Relaxed surfaces of RbSiGeSnP3 (Pnma)

Miller indices refer to the conventional cell with roughly a = 9.8 Å, b = 3.7 Å, c = 19.9 Å. A slab's termination, or an adsorbate's site, needn't be the most stable one. Unless it was free, the lattice is the bulk crystal's, which may come from another functional.

A (001) slab (4 Ge, 12 P, 4 Rb, 4 Si and 4 Sn atoms), relaxed in r2SCAN+rVV10:
28
Lattice="3.7114 0 0 0 9.9155 0 0 0 33.3232" pbc="T T F"
Rb 2.784 2.704 8.126
P 2.784 7.815 8.333
Sn 0.928 9.439 9.022
P 0.928 5.046 9.81
Si 2.784 6.404 10.039
P 2.784 2.302 11.344
Ge 0.928 8.689 11.668
Ge 0.928 3.744 11.785
P 2.784 7.248 12.119
Si 2.784 1.426 13.397
P 0.928 0.084 13.65
Sn 0.928 4.575 14.389
P 2.784 2.908 15.046
Rb 2.784 7.71 15.521
Rb 0.928 2.205 17.802
P 0.928 7.007 18.277
Sn 2.784 5.341 18.934
P 2.784 9.832 19.673
Si 0.928 8.49 19.926
P 0.928 2.667 21.204
Ge 2.784 6.172 21.539
Ge 2.784 1.227 21.655
P 0.928 7.613 21.979
Si 0.928 3.511 23.284
P 2.784 4.87 23.514
Sn 2.784 0.477 24.301
P 0.928 2.101 24.99
Rb 0.928 7.212 25.198

A (101) slab (12 Ge, 36 P, 12 Rb, 12 Si and 12 Sn atoms), relaxed in r2SCAN+rVV10:
84
Lattice="3.7114 0 0 0 21.9188 0 0 0 44.7531" pbc="T T F"
Ge 2.784 8.905 8.286
Sn 2.784 6.152 8.451
P 0.928 10.096 9.148
P 0.928 6.419 10.236
Sn 2.784 13.102 10.315
Si 0.928 8.58 10.829
P 0.928 14.487 11.501
Rb 2.784 17.293 11.677
Rb 2.784 4.25 12.124
P 2.784 8.919 12.173
Ge 2.784 11.292 12.411
P 0.928 19.719 13.02
P 2.784 1.045 13.325
Si 0.928 13.814 13.614
Si 2.784 20.733 13.836
P 0.928 11.585 13.898
Ge 0.928 1.531 14.73
P 2.784 14.724 14.662
P 0.928 3.881 15.016
Rb 0.928 8.368 15.039
Rb 0.928 17.534 15.932
P 2.784 20.379 16.086
Si 2.784 4.197 16.359
Ge 2.784 13.624 16.766
Sn 0.928 21.889 16.908
P 2.784 6.32 16.978
Sn 2.784 10.911 17.156
P 0.928 14.663 17.863
P 2.784 2.712 18.066
Sn 0.928 6.474 18.764
P 0.928 11.048 18.942
Ge 0.928 3.762 19.154
Sn 2.784 17.678 19.229
Si 0.928 13.179 19.55
Rb 2.784 21.855 20.136
P 0.928 19.067 20.368
Rb 2.784 9.042 20.936
P 2.784 13.486 20.893
Ge 2.784 15.828 21.243
P 0.928 2.676 21.259
P 2.784 5.811 22.025
Si 2.784 3.585 22.296
Si 0.928 18.334 22.457
P 0.928 16.107 22.728
Ge 0.928 6.091 23.511
P 2.784 19.243 23.494
Rb 0.928 12.876 23.817
P 0.928 8.432 23.86
P 2.784 2.852 24.386
Rb 0.928 0.064 24.617
Si 2.784 8.74 25.203
Sn 0.928 4.241 25.524
Ge 2.784 18.157 25.599
P 2.784 10.871 25.811
Sn 2.784 15.444 25.989
P 0.928 19.207 26.687
P 2.784 7.256 26.89
Sn 0.928 11.008 27.597
Sn 2.784 0.03 27.845
P 0.928 15.599 27.775
Ge 0.928 8.295 27.987
Si 0.928 17.721 28.395
P 0.928 1.54 28.667
Rb 2.784 4.384 28.821
Rb 2.784 13.551 29.714
P 2.784 18.037 29.737
Ge 2.784 20.388 30.023
P 0.928 7.195 30.091
Si 0.928 1.186 30.917
P 2.784 10.334 30.855
Si 2.784 8.105 31.139
P 0.928 20.874 31.428
P 2.784 2.2 31.733
Ge 0.928 10.627 32.342
P 0.928 13 32.581
Rb 0.928 17.669 32.63
Rb 0.928 4.626 33.076
P 2.784 7.432 33.252
Si 2.784 13.339 33.924
Sn 0.928 8.817 34.438
P 2.784 15.5 34.517
P 2.784 11.823 35.605
Sn 0.928 15.767 36.303
Ge 0.928 13.014 36.467

A (102) slab (8 Ge, 24 P, 8 Rb, 8 Si and 8 Sn atoms), relaxed in r2SCAN+rVV10 with the first 24 atoms held:
56
Lattice="3.7114 0 0 0 27.8457 0 0 0 28.3203" pbc="T T F"
Ge 2.784 14.657 11.514
P 2.784 24.076 11.643
P 2.784 12.327 11.947
Si 0.928 17.426 11.933
Sn 0.928 5.04 12.125
Sn 0.928 25.734 12.318
P 2.784 1.248 12.639
P 2.784 18.599 12.647
P 0.928 15.375 12.841
Rb 0.928 21.567 12.943
Ge 0.928 2.585 13.338
Rb 2.784 8.117 13.41
Rb 0.928 12.667 14.911
Ge 2.784 18.2 14.983
Rb 2.784 27.062 15.377
P 2.784 5.409 15.48
P 0.928 2.185 15.674
P 0.928 19.536 15.682
Sn 2.784 22.896 16.002
Sn 2.784 15.744 16.196
Si 2.784 3.358 16.388
P 0.928 8.457 16.374
P 0.928 24.554 16.678
Ge 0.928 6.127 16.806
Ge 2.784 11.297 8.092
Rb 0.928 5.537 8.152
P 2.784 26.197 8.508
P 0.928 12.626 8.707
Rb 2.784 20.13 8.888
P 0.928 22.928 8.904
Sn 2.784 15.782 8.983
Sn 2.784 8.762 9.18
P 0.928 1.386 9.36
Si 2.784 24.139 9.383
P 0.928 17.45 9.715
Ge 0.928 26.909 9.818
Si 2.784 2.06 10.542
P 2.784 4.295 10.509
Si 0.928 11.637 10.733
P 0.928 9.39 10.819
P 2.784 11.394 17.501
Si 2.784 9.148 17.587
P 0.928 16.489 17.811
Si 0.928 18.724 17.778
Ge 2.784 21.72 18.502
P 2.784 3.334 18.605
Si 0.928 24.491 18.937
P 2.784 19.398 18.96
Sn 0.928 12.022 19.14
Sn 0.928 5.002 19.338
Rb 0.928 0.654 19.432
P 2.784 25.702 19.416
P 2.784 8.158 19.613
P 0.928 22.433 19.813
Ge 0.928 9.487 20.228
Rb 2.784 15.247 20.168

A (302) slab (16 Ge, 48 P, 16 Rb, 16 Si and 16 Sn atoms), relaxed in r2SCAN+rVV10 with the first 70 atoms held:
112
Lattice="3.7114 0 0 0 61.9056 0 0 0 32.6715" pbc="T T F"
P 2.784 15.681 12.413
P 0.928 37.705 12.43
Rb 2.784 40.53 12.396
P 0.928 55.365 12.414
Si 2.784 5.077 12.547
Ge 2.784 34.364 12.76
P 0.928 51.631 12.954
P 2.784 7.099 13.455
Ge 0.928 24.365 13.65
Si 0.928 53.653 13.862
P 2.784 3.364 13.995
Rb 0.928 18.199 14.013
P 2.784 21.025 13.98
P 0.928 43.048 13.996
Sn 2.784 58.222 14.212
Sn 2.784 11.536 14.299
Ge 2.784 14.274 14.32
P 0.928 26.641 14.311
P 0.928 34.409 14.267
Si 0.928 36.649 14.379
Rb 2.784 49.365 14.642
Rb 0.928 31.059 14.898
Ge 0.928 4.244 15.221
Sn 0.928 6.982 15.242
Si 2.784 43.774 15.162
P 2.784 53.783 15.229
Sn 0.928 22.201 15.329
P 2.784 46.014 15.273
Rb 2.784 0.319 15.527
P 0.928 15.154 15.545
P 2.784 37.375 15.544
P 0.928 59.399 15.561
Si 2.784 26.771 15.678
Ge 2.784 56.058 15.891
P 0.928 11.419 16.085
P 2.784 28.793 16.586
Ge 0.928 46.059 16.781
Si 0.928 13.441 16.993
P 0.928 2.836 17.127
P 2.784 25.058 17.126
Rb 0.928 39.893 17.144
P 2.784 42.719 17.111
Sn 2.784 18.01 17.343
Sn 2.784 33.23 17.43
P 0.928 48.335 17.442
P 0.928 56.103 17.398
Ge 2.784 35.968 17.451
Si 0.928 58.343 17.51
Rb 2.784 9.153 17.773
Rb 0.928 52.753 18.029
Si 2.784 3.563 18.293
P 2.784 5.803 18.404
P 2.784 13.571 18.36
Ge 0.928 25.938 18.352
Sn 0.928 28.676 18.373
Sn 0.928 43.895 18.46
P 0.928 19.187 18.692
Rb 2.784 22.013 18.658
P 0.928 36.848 18.676
P 2.784 59.069 18.675
Si 2.784 48.465 18.809
Ge 2.784 15.847 19.022
P 0.928 33.113 19.216
P 2.784 50.487 19.717
Ge 0.928 5.847 19.912
Si 0.928 35.135 20.124
P 2.784 2.507 20.242
P 0.928 24.53 20.258
P 2.784 46.752 20.257
Rb 0.928 61.587 20.275
Sn 2.784 29.953 8.023
Ge 2.784 32.702 8.31
Sn 2.784 14.18 8.442
P 0.928 15.776 9.259
P 0.928 33.734 9.362
P 0.928 29.919 9.828
Rb 2.784 18.625 9.872
Ge 2.784 11.909 10.075
Si 0.928 31.954 10.758
P 0.928 21.233 10.902
Sn 2.784 36.529 11.019
Sn 2.784 51.591 11.153
P 0.928 5.31 11.267
Si 0.928 14.892 11.288
P 0.928 12.655 11.367
Ge 2.784 54.338 11.365
Rb 0.928 9.097 11.492
Rb 2.784 27.58 11.509
Si 2.784 22.005 11.953
P 2.784 24.27 12.146
P 2.784 32.065 12.142
P 0.928 8.146 20.529
P 0.928 15.942 20.526
Si 0.928 18.206 20.719
Rb 0.928 12.632 21.163
Rb 2.784 31.115 21.18
P 2.784 27.557 21.305
Ge 0.928 47.779 21.306
Si 2.784 25.32 21.383
P 2.784 34.901 21.404
Sn 0.928 50.526 21.519
Sn 0.928 3.682 21.653
P 2.784 18.979 21.77
Si 2.784 8.258 21.914
Ge 0.928 28.303 22.597
P 2.784 10.292 22.843
Rb 0.928 21.586 22.799
P 2.784 6.478 23.31
P 2.784 24.435 23.412
Sn 0.928 26.032 24.23
Ge 0.928 7.51 24.361
Sn 0.928 10.259 24.649

A (203) slab (12 Ge, 36 P, 12 Rb, 12 Si and 12 Sn atoms), relaxed in r2SCAN+rVV10 with the first 50 atoms held:
84
Lattice="3.7114 0 0 0 49.1255 0 0 0 31.7868" pbc="T T F"
Si 0.928 12.055 12.712
Sn 2.784 31.347 12.748
P 0.928 35.174 12.777
Rb 2.784 2.631 12.855
Si 2.784 24.667 13.146
P 0.928 9.896 13.32
P 2.784 18.679 13.367
P 2.784 26.872 13.363
Rb 2.784 42.667 13.542
P 2.784 13.115 13.585
Sn 2.784 38.454 13.57
Rb 0.928 16.011 14.3
Sn 0.928 20.224 14.271
P 0.928 45.563 14.256
P 0.928 31.806 14.479
P 0.928 39.999 14.474
P 2.784 48.782 14.521
Si 0.928 34.012 14.695
Rb 0.928 6.922 14.986
P 2.784 23.505 15.064
Sn 0.928 27.331 15.093
Si 2.784 46.623 15.129
P 0.928 2.547 15.837
Ge 2.784 12.388 15.841
Ge 0.928 0.179 15.936
Ge 0.928 24.729 15.946
P 2.784 34.571 15.949
Ge 2.784 36.938 15.851
Sn 2.784 9.786 16.694
P 0.928 13.613 16.722
Si 0.928 39.62 16.658
Rb 2.784 30.196 16.801
Si 2.784 3.106 17.092
P 2.784 5.312 17.308
P 0.928 37.461 17.266
P 2.784 46.243 17.313
Sn 2.784 16.893 17.516
Rb 2.784 21.106 17.487
P 2.784 40.679 17.531
P 0.928 24.003 18.201
Rb 0.928 43.576 18.245
Sn 0.928 47.789 18.216
P 0.928 10.245 18.424
P 0.928 18.439 18.419
P 2.784 27.221 18.466
Si 0.928 12.451 18.64
Rb 0.928 34.486 18.931
P 2.784 1.944 19.01
Sn 0.928 5.771 19.038
Si 2.784 25.063 19.075
Ge 2.784 6.422 8.209
Sn 2.784 3.715 8.766
P 0.928 7.723 8.895
Sn 2.784 10.848 9.55
Rb 2.784 15.187 10.095
P 0.928 4.236 10.494
P 0.928 12.393 10.518
P 0.928 17.969 10.475
P 2.784 21.258 10.59
Si 0.928 6.458 10.771
Si 2.784 19.088 11.142
Rb 0.928 28.333 11.156
Ge 2.784 9.375 11.899
P 0.928 24.148 11.88
Ge 0.928 21.781 11.986
Ge 2.784 33.971 11.967
P 2.784 6.991 12.051
P 0.928 30.127 19.736
Ge 0.928 3.146 19.82
Ge 2.784 15.336 19.801
P 2.784 12.969 19.907
Ge 0.928 27.742 19.887
Rb 2.784 8.784 20.63
Si 0.928 18.03 20.644
Si 2.784 30.66 21.016
P 0.928 15.86 21.196
P 2.784 19.149 21.312
P 2.784 24.724 21.269
P 2.784 32.881 21.293
Rb 0.928 21.931 21.692
Sn 0.928 26.269 22.237
P 2.784 29.394 22.892
Sn 0.928 33.402 23.02
Ge 0.928 30.696 23.577

A (201) slab (12 Ge, 36 P, 12 Rb, 12 Si and 12 Sn atoms), relaxed in r2SCAN+rVV10 with the first 54 atoms held:
84
Lattice="3.7114 0 0 0 40.3333 0 0 0 33.4394" pbc="T T F"
P 2.784 16.06 12.465
Rb 2.784 28.083 12.497
Si 2.784 22.47 12.581
P 2.784 7.422 12.838
Sn 2.784 36.947 12.756
P 2.784 24.694 12.866
P 2.784 3.657 13.087
P 2.784 32.442 13.425
Sn 2.784 11.78 14.024
P 0.928 38.016 14.192
Ge 2.784 14.509 14.257
Rb 0.928 18.446 14.256
Ge 2.784 34.66 14.261
Rb 2.784 0.502 14.378
Ge 0.928 4.439 14.377
P 2.784 21.266 14.442
Ge 0.928 24.622 14.373
Sn 0.928 7.167 14.61
P 0.928 26.839 15.209
P 0.928 15.291 15.547
P 0.928 11.526 15.796
P 0.928 34.587 15.768
Sn 0.928 22.334 15.878
Rb 0.928 31.198 16.137
Si 0.928 36.812 16.053
P 0.928 2.888 16.168
Si 2.784 26.862 16.582
Si 0.928 13.471 16.858
Rb 2.784 9.135 17.303
P 2.784 37.445 17.271
Si 2.784 3.522 17.387
Sn 2.784 17.999 17.561
P 2.784 28.808 17.644
P 2.784 5.746 17.671
P 2.784 25.043 17.892
P 2.784 13.494 18.231
Sn 2.784 33.166 18.829
P 0.928 19.068 18.997
Ge 2.784 15.712 19.067
Ge 2.784 35.894 19.063
Rb 0.928 39.831 19.062
P 2.784 2.318 19.248
Ge 0.928 5.674 19.178
Rb 2.784 21.887 19.183
Ge 0.928 25.824 19.182
Sn 0.928 28.553 19.416
P 0.928 7.891 20.014
P 0.928 36.676 20.353
P 0.928 15.639 20.574
P 0.928 32.911 20.601
Sn 0.928 3.386 20.684
Rb 0.928 12.25 20.942
Si 0.928 17.864 20.858
P 0.928 24.273 20.974
Sn 2.784 14.918 8.386
Sn 2.784 30.673 9.147
P 0.928 16.439 9.341
Ge 2.784 33.39 9.669
Ge 2.784 12.505 9.807
Rb 2.784 19.246 10.199
P 0.928 5.805 10.474
P 0.928 34.342 10.795
P 0.928 30.498 10.946
Rb 0.928 9.559 11.026
P 0.928 13.135 11.159
Si 0.928 15.369 11.278
P 0.928 21.765 11.471
Si 2.784 5.445 11.715
Si 0.928 32.453 12.037
Si 2.784 7.881 21.402
Si 0.928 34.889 21.724
P 2.784 18.568 21.969
Si 2.784 24.964 22.161
P 2.784 27.199 22.28
Rb 2.784 30.774 22.413
P 2.784 9.835 22.493
P 2.784 5.991 22.644
P 2.784 34.528 22.965
Rb 0.928 21.087 23.24
Ge 0.928 27.829 23.632
Ge 0.928 6.943 23.77
P 2.784 23.894 24.099
Sn 0.928 9.661 24.292
Sn 0.928 25.416 25.053
